Relaxed structures from a DFT study of gaseous Si(NEt2)(OMe)3; name: (diethylamino)trimethoxysilane

They can include metastable forms and fragments. An ion may have rearranged or come apart. Learned potentials proposed many of the starting structures.

The neutral form of Si(NEt2)(OMe)3 (7 C, 19 H, 1 N, 3 O and 1 Si atoms, singlet), relaxed in ωB97X-D3(BJ):
31
pbc="F F F"
Si -0.352 0.877 -0.077
C -0.536 -1.779 2.226
C 0.646 -1.008 1.635
N 0.442 -0.59 0.249
C 0.63 -1.62 -0.766
C 2.1 -1.945 -1.035
H -1.438 -1.147 2.239
H -0.762 -2.684 1.641
H -0.322 -2.095 3.26
H 1.563 -1.619 1.698
H 0.839 -0.109 2.239
H 0.096 -2.545 -0.476
H 0.156 -1.28 -1.7
H 2.604 -2.32 -0.13
H 2.192 -2.721 -1.812
H 2.641 -1.048 -1.371
C -2.837 -0.007 -0.421
O -1.963 0.892 0.235
H -2.876 0.192 -1.505
H -3.848 0.118 -0.002
H -2.524 -1.056 -0.266
C 1.04 1.48 -2.287
O -0.213 1.245 -1.668
H 0.922 2.279 -3.036
H 1.396 0.571 -2.8
H 1.807 1.794 -1.558
C -0.31 3.272 1.103
O 0.304 2.009 0.899
H -0.42 3.822 0.152
H 0.33 3.862 1.777
H -1.307 3.161 1.558

The cation of Si(NEt2)(OMe)3 (7 C, 19 H, 1 N, 3 O and 1 Si atoms, charge +1, doublet), relaxed in ωB97X-D3(BJ):
31
pbc="F F F"
Si -0.464 0.633 -0.041
C -0.373 -2.111 2.043
C 0.874 -1.434 1.445
N 0.541 -0.88 0.152
C 0.905 -1.628 -1.035
C 2.362 -1.326 -1.425
H -1.188 -1.387 2.183
H -0.729 -2.927 1.397
H -0.103 -2.531 3.023
H 1.693 -2.158 1.327
H 1.191 -0.607 2.097
H 0.78 -2.701 -0.817
H 0.228 -1.341 -1.852
H 3.059 -1.601 -0.62
H 2.613 -1.917 -2.317
H 2.487 -0.261 -1.664
C -2.698 0.172 -1.579
O -1.925 0.078 -0.376
H -2.192 0.803 -2.324
H -3.676 0.607 -1.33
H -2.847 -0.838 -1.986
C 1.083 2.533 -1.266
O 0.184 1.417 -1.28
H 0.644 3.344 -1.863
H 2.039 2.231 -1.719
H 1.262 2.887 -0.239
C -1.196 2.233 2.036
O -0.309 1.293 1.409
H -2.244 1.956 1.852
H -1.005 3.246 1.652
H -0.997 2.213 3.116
